Relaxed structures from a DFT study of these cases:
- a full inhibitor layer of bis(dimethylamino)dimethylsilane (bound by SiMe2(NMe2)2 + H* → SiC4H12N* + C2H7N) on methylated amorphous SiO2 (a model of SiOCH), with 2.8 Si-CH3 and 1.4 OH per nm²
- an inhibitor layer of bis(dimethylamino)dimethylsilane (bound by SiMe2(NMe2)2 + H* → SiC4H12N* + C2H7N) on methylated amorphous SiO2 (a model of SiOCH), with 2.8 Si-CH3 and 1.4 OH per nm²

They can include metastable forms and reference structures, such as a clean host or a free molecule. Learned potentials proposed many of the starting structures, and made any amorphous part.

A slab (C4H20O56Si29), relaxed in r2SCAN+rVV10 with the first 34 atoms held:
109
Lattice="12.0481 0 0 -0.1842 12.0409 0 0 0 30" pbc="T T F"
H 6.495 8.504 6
H 1.397 2.37 6.221
H 5.891 4.253 6.189
H 11.44 11.547 6.235
O 0.269 11.591 6.618
O 0.771 2.226 6.933
O 8.161 3.645 7.092
H 10.633 4.226 7.212
Si 6.606 3.958 7.436
Si 6.571 8.685 7.449
Si 0.771 0.764 7.654
O 7.192 10.182 7.744
H 2.94 4.14 7.884
Si 9.444 3.98 8.027
O 5.941 2.668 8.148
O 7.549 7.546 8.092
O 5.076 8.57 8.086
O 2.237 0.405 8.21
O 6.488 5.182 8.481
O 9.145 0.083 8.704
O 11.695 0.874 8.784
O 9.067 5.368 8.81
O 3.884 10.753 8.875
O 9.703 2.679 8.951
Si 7.654 6.183 8.968
Si 7.948 10.878 9.001
Si 3.326 0.06 9.346
Si 10.2 1.178 9.301
Si 4.285 9.267 9.312
O 8.806 9.659 9.647
O 2.968 8.441 9.835
O 6.863 11.426 10.101
O 5.329 9.28 10.562
O 2.308 11.819 10.685
Si 3.013 4.298 9.331
O 3.008 5.892 9.47
O 4.473 1.164 9.663
Si 5.367 2.515 9.669
O 4.382 3.745 9.99
O 1.8 3.596 10.151
O 7.306 6.465 10.516
Si 2.849 7.024 10.581
O 6.538 2.63 10.807
O 10.324 1.084 10.904
Si 9.203 9.482 11.212
O 1.409 6.795 11.294
O 11.728 3.253 11.55
O 10.682 10.029 11.475
O 4.137 7.032 11.582
Si 1.3 3.314 11.668
O 9.019 7.97 11.72
Si 7.092 11.467 11.715
Si 10.468 2.325 11.934
O 9.043 3.151 11.877
Si 4.969 8.401 11.918
Si 7.577 2.414 12.038
Si 7.674 7.093 11.952
Si 2.009 0.295 12.132
O 7.928 0.848 12.063
O 8.182 10.357 12.097
O 1.971 1.928 12.215
O 0.319 11.832 12.335
O 6.409 7.968 12.517
O 1.689 4.574 12.643
O 5.863 11.26 12.743
Si 1.16 6.12 12.756
Si 11.441 10.599 12.779
O 3.972 9.247 12.867
O 8.001 5.964 13.034
O 0.284 9.349 13.276
O 2.738 11.618 13.263
O 10.764 1.8 13.42
O 11.701 6.126 13.36
O 7.066 2.764 13.536
H 9.212 3.891 13.737
O 1.936 7.168 13.746
O 10.422 11.227 13.895
Si 3.355 10.279 13.957
Si 1.137 8.475 14.345
Si 5.964 11.247 14.41
Si 10.309 0.686 14.504
O 9.17 4.279 14.622
Si 8.501 5.771 14.575
H 7.058 9.116 14.714
H 8.277 10.382 14.724
O 8.768 1.015 14.825
O 6.219 0.731 14.922
Si 7.371 1.869 14.906
Si 11.3 6.481 14.939
O 2.26 9.504 14.881
O 4.531 10.71 14.949
O 9.709 6.808 14.955
C 7.272 10.131 15.052
H 6.231 5.46 15.433
O 0.058 7.859 15.379
C 7.099 6.051 15.727
H 6.814 7.104 15.696
H 11.431 4.17 15.778
O 11.132 0.869 15.885
H 11.897 0.315 16.043
H 0.881 5.075 16.075
C 11.838 5.137 16.071
H 7.243 10.142 16.145
C 7.234 2.771 16.495
H 6.318 3.36 16.544
H 8.087 3.412 16.694
H 7.355 5.808 16.758
H 11.52 5.349 17.095
H 7.178 2.012 17.279
